Relaxed structures from a DFT study of a free-standing (211) film of 2 cation layers cut from antipolar orthorhombic (Pbca) HfO2; indexed on a 10.0 × 5.2 × 5.0 Å cell, bare

They can include metastable forms, forms that only their symmetry keeps from distorting, and reference structures, such as a clean host or a free molecule. Many lattices were held, and may come from another functional. Learned potentials proposed many of the starting structures, and made any amorphous part.

A film (16 Hf and 32 O atoms), relaxed in r2SCAN+rVV10:
48
Lattice="7.2538 0 0 0.2457 12.3323 0 0 0 19.1" pbc="T T F"
O 5.113 8.315 7.01
O 4.306 3.325 7.11
O 2.279 9.478 7.156
O 6.973 0.204 7.272
O 3.26 6.139 7.269
O 6.978 5.881 7.358
O 3.488 12.31 7.37
O 1.398 3.17 7.749
O 6.96 10.091 7.787
Hf 4.944 5.063 7.921
Hf 1.565 11.178 7.871
Hf 3.19 1.944 8.033
Hf 6.761 7.956 8.042
Hf 3.454 8.186 8.096
Hf 5.449 11.429 8.124
Hf 1.568 5.302 8.181
Hf 7.082 1.932 8.346
O 5.072 1.192 8.674
O 1.534 7.313 8.768
O 1.452 0.865 9.006
O 6.164 3.761 9.05
O 4.157 10.102 8.993
O 5.322 6.84 9.087
O 3.374 4.697 9.313
O 1.608 10.678 9.787
O 6.914 8.534 10.013
O 3.284 2.177 10.094
O 0.825 5.273 10.107
O 6.072 11.613 10.05
O 3.449 8.061 10.332
O 6.918 1.85 10.426
Hf 4.908 1.11 10.754
Hf 3.414 10.073 10.919
Hf 6.787 3.945 10.976
Hf 1.528 7.188 11.004
Hf 1.546 1.098 11.067
Hf 5.475 7.418 11.058
Hf 3.417 4.196 11.229
Hf 7.292 10.311 11.179
O 5.276 5.283 11.313
O 3.584 12.204 11.351
O 1.494 3.064 11.73
O 5.258 9.493 11.742
O 5.016 2.838 11.828
O 1.722 9.235 11.831
O 2.703 5.896 11.944
O 0.676 12.049 11.99
O 7.123 7.058 12.09
